Relaxed structures: P-3m1 SnS2(0001) on Fd-3m Si(111)

7 cells of SnS2(0001) on 7 of Si(111), with [5-1-40] along [2-31]; the film is strained by +4.8% and +4.8% in the plane and −4.5% along its normal. The learned potential PET-MAD placed the film on the substrate, for up to three pairs of terminations. DFT then relaxed up to 6 Å on each side of the interface, with the rest of the substrate held and the rest of the film rigid, and the same atoms of each slab alone.

The interface (7 H, 56 S, 112 Si and 28 Sn atoms), relaxed in r2SCAN+rVV10:
203
Lattice="-1.9202 9.9774 0 -7.6806 -6.6516 0 0 0 60.48" pbc="T T F"
H -5.749 -3.32 7.035
H -7.669 0.006 7.035
H -3.829 0.006 7.035
H -9.589 3.332 7.035
H -5.749 3.332 7.035
H -1.909 3.332 7.035
H -3.829 6.657 7.035
Si -5.752 -3.322 8.529
Si -7.672 0.004 8.529
Si -3.832 0.004 8.529
Si -9.592 3.33 8.529
Si -5.752 3.33 8.529
Si -1.911 3.33 8.529
Si -3.832 6.655 8.529
Si -7.673 -2.215 9.285
Si -3.833 -2.215 9.285
Si -5.753 1.111 9.285
Si -1.913 1.111 9.285
Si -7.673 4.437 9.285
Si -3.833 4.437 9.285
Si -1.912 7.763 9.285
Si -7.671 -2.214 11.634
Si -3.831 -2.214 11.634
Si -5.751 1.112 11.634
Si -1.911 1.112 11.634
Si -7.671 4.438 11.634
Si -3.831 4.438 11.634
Si -1.911 7.764 11.634
Si -7.671 -4.431 12.413
Si -5.751 -1.106 12.413
Si -1.911 -1.106 12.413
Si -7.671 2.22 12.413
Si -3.831 2.22 12.413
Si -5.751 5.546 12.413
Si -1.91 5.546 12.413
Si -7.681 -4.434 14.76
Si -5.76 -1.109 14.76
Si -1.92 -1.109 14.76
Si -7.681 2.217 14.76
Si -3.84 2.217 14.76
Si -5.76 5.543 14.76
Si -1.92 5.543 14.76
Si -5.76 -3.326 15.544
Si -7.681 0 15.544
Si -3.84 0 15.544
Si 0 0 15.544
Si -5.76 3.326 15.544
Si -1.92 3.326 15.544
Si -3.84 6.652 15.544
Si -5.76 -3.326 17.896
Si -7.681 0 17.896
Si -3.84 0 17.896
Si 0 0 17.896
Si -5.76 3.326 17.896
Si -1.92 3.326 17.896
Si -3.84 6.652 17.896
Si -7.681 -2.217 18.68
Si -3.84 -2.217 18.68
Si -5.76 1.109 18.68
Si -1.92 1.109 18.68
Si -7.681 4.434 18.68
Si -3.84 4.434 18.68
Si -1.92 7.76 18.68
Si -7.681 -2.217 21.031
Si -3.84 -2.217 21.031
Si -5.76 1.109 21.031
Si -1.92 1.109 21.031
Si -7.681 4.434 21.031
Si -3.84 4.434 21.031
Si -1.92 7.76 21.031
Si -7.681 -4.434 21.815
Si -5.76 -1.109 21.815
Si -1.92 -1.109 21.815
Si -7.681 2.217 21.815
Si -3.84 2.217 21.815
Si -5.76 5.543 21.815
Si -1.92 5.543 21.815
Si -7.681 -4.434 24.167
Si -5.76 -1.109 24.167
Si -1.92 -1.109 24.167
Si -7.681 2.217 24.167
Si -3.84 2.217 24.167
Si -5.76 5.543 24.167
Si -1.92 5.543 24.167
Si -5.76 -3.326 24.951
Si -7.681 0 24.951
Si -3.84 0 24.951
Si 0 0 24.951
Si -5.76 3.326 24.951
Si -1.92 3.326 24.951
Si -3.84 6.652 24.951
Si -5.752 -3.298 27.307
Si -7.682 -0.027 27.28
Si -3.831 -0.004 27.298
Si -9.596 3.306 27.298
Si -5.771 3.332 27.292
Si -1.938 3.315 27.306
Si -3.853 6.65 27.344
Si -5.77 1.101 28.017
Si -7.689 4.458 28.042
Si -7.7 -2.232 28.082
Si -1.906 1.092 28.08
Si -3.86 4.413 28.125
Si -1.888 7.733 28.093
Si -3.847 -2.186 28.171
Si -5.773 1.095 30.344
Si -7.7 -2.234 30.436
Si -1.905 1.086 30.432
Si -7.697 4.465 30.379
Si -3.863 4.39 30.505
Si -1.884 7.738 30.456
Si -3.849 -2.17 30.581
Si -7.628 2.267 31.149
Si -7.688 -4.447 31.224
Si -3.862 2.11 31.198
Si -5.788 5.542 31.23
Si -1.942 5.518 31.244
Si -5.859 -1.056 31.263
Si -1.824 -1.117 31.255
S -7.089 2.962 33.14
S -6.793 -0.735 33.213
S -3.845 1.272 33.192
S -2.626 5.06 33.243
S -5.955 6.316 33.226
S -2.97 8.573 33.262
S -7.653 -4.291 33.361
Sn -6.01 1.237 34.74
Sn -9.213 3.542 34.757
Sn -3.185 -1.091 35.011
Sn -2.302 2.694 35.036
Sn -5.691 5.052 35.333
Sn -1.976 6.247 35.331
Sn -6.246 -2.343 35.423
S -8.336 1.479 36.069
S -4.847 2.989 36.2
S -1.599 0.464 36.315
S -5.919 -5.073 36.446
S -4.166 6.682 36.455
S -8.54 -2.119 36.633
S -5.289 -0.181 36.631
S -7.836 -4.299 39.409
S -4.27 -2.874 39.409
S -7.288 -0.498 39.409
S -3.722 0.927 39.409
S -6.739 3.302 39.409
S -3.173 4.728 39.409
S -2.625 8.529 39.409
Sn -6.47 -2.556 40.809
Sn -2.904 -1.131 40.809
Sn -5.921 1.245 40.809
Sn -2.355 2.67 40.809
Sn -8.938 3.62 40.809
Sn -5.372 5.045 40.809
Sn -1.806 6.471 40.809
S -5.651 -4.614 42.21
S -5.102 -0.813 42.21
S -1.536 0.613 42.21
S -8.119 1.563 42.21
S -4.553 2.988 42.21
S -0.987 4.414 42.21
S -4.005 6.789 42.21
S -7.836 -4.299 45.068
S -4.27 -2.874 45.068
S -7.288 -0.498 45.068
S -3.722 0.927 45.068
S -6.739 3.302 45.068
S -3.173 4.728 45.068
S -2.625 8.529 45.068
Sn -6.47 -2.556 46.468
Sn -2.904 -1.131 46.468
Sn -5.921 1.245 46.468
Sn -2.355 2.67 46.468
Sn -8.938 3.62 46.468
Sn -5.372 5.045 46.468
Sn -1.806 6.471 46.468
S -5.651 -4.614 47.868
S -5.102 -0.813 47.868
S -1.536 0.613 47.868
S -8.119 1.563 47.868
S -4.553 2.988 47.868
S -0.987 4.414 47.868
S -4.005 6.789 47.868
S -7.848 -4.293 50.738
S -4.282 -2.868 50.738
S -7.299 -0.492 50.738
S -3.733 0.933 50.738
S -6.751 3.308 50.738
S -3.185 4.734 50.738
S -2.636 8.535 50.738
Sn -6.478 -2.55 52.141
Sn -2.912 -1.125 52.141
Sn -5.929 1.251 52.141
Sn -2.363 2.676 52.141
Sn -8.946 3.626 52.141
Sn -5.38 5.051 52.141
Sn -1.814 6.477 52.141
S -5.657 -4.607 53.541
S -5.109 -0.806 53.541
S -1.543 0.619 53.541
S -8.126 1.569 53.541
S -4.56 2.994 53.541
S -0.994 4.42 53.541
S -4.012 6.795 53.541

The strained slab of P-3m1 SnS2(0001) alone (56 S and 28 Sn atoms), relaxed in r2SCAN+rVV10:
84
Lattice="-1.9202 9.9774 0 -7.6806 -6.6516 0 0 0 33.6" pbc="T T F"
S -7.855 -4.314 6.896
S -4.288 -2.89 6.895
S -7.306 -0.512 6.898
S -3.742 0.912 6.899
S -6.757 3.287 6.897
S -3.192 4.713 6.896
S -2.644 8.514 6.896
Sn -6.482 -2.573 8.294
Sn -2.917 -1.148 8.295
Sn -5.935 1.229 8.298
Sn -2.368 2.654 8.294
Sn -8.951 3.604 8.295
Sn -5.386 5.029 8.295
Sn -1.819 6.455 8.295
S -5.66 -4.631 9.698
S -5.112 -0.832 9.7
S -1.545 0.594 9.698
S -8.131 1.545 9.699
S -4.561 2.971 9.699
S -0.996 4.395 9.697
S -4.013 6.77 9.698
S -7.857 -4.316 12.573
S -4.292 -2.891 12.573
S -7.309 -0.515 12.573
S -3.743 0.91 12.573
S -6.76 3.286 12.573
S -3.194 4.711 12.573
S -2.646 8.512 12.573
Sn -6.491 -2.573 13.973
Sn -2.925 -1.148 13.973
Sn -5.942 1.228 13.973
Sn -2.376 2.653 13.973
Sn -8.96 3.603 13.973
Sn -5.394 5.029 13.973
Sn -1.828 6.454 13.973
S -5.672 -4.63 15.373
S -5.123 -0.829 15.373
S -1.557 0.596 15.373
S -8.14 1.546 15.373
S -4.574 2.971 15.373
S -1.008 4.397 15.373
S -4.026 6.772 15.373
S -7.857 -4.316 18.231
S -4.292 -2.891 18.231
S -7.309 -0.515 18.231
S -3.743 0.91 18.231
S -6.76 3.286 18.231
S -3.194 4.711 18.231
S -2.646 8.512 18.231
Sn -6.491 -2.573 19.631
Sn -2.925 -1.148 19.631
Sn -5.942 1.228 19.631
Sn -2.376 2.653 19.631
Sn -8.96 3.603 19.631
Sn -5.394 5.029 19.631
Sn -1.828 6.454 19.631
S -5.672 -4.63 21.032
S -5.123 -0.829 21.032
S -1.557 0.596 21.032
S -8.14 1.546 21.032
S -4.574 2.971 21.032
S -1.008 4.397 21.032
S -4.026 6.772 21.032
S -7.869 -4.31 23.902
S -4.303 -2.885 23.902
S -7.32 -0.509 23.902
S -3.754 0.916 23.902
S -6.772 3.292 23.902
S -3.206 4.717 23.902
S -2.657 8.518 23.902
Sn -6.499 -2.567 25.305
Sn -2.933 -1.142 25.305
Sn -5.95 1.234 25.305
Sn -2.384 2.659 25.305
Sn -8.967 3.609 25.305
Sn -5.401 5.035 25.305
Sn -1.835 6.46 25.305
S -5.678 -4.624 26.705
S -5.13 -0.823 26.705
S -1.564 0.602 26.705
S -8.147 1.552 26.705
S -4.581 2.978 26.705
S -1.015 4.403 26.705
S -4.033 6.779 26.705
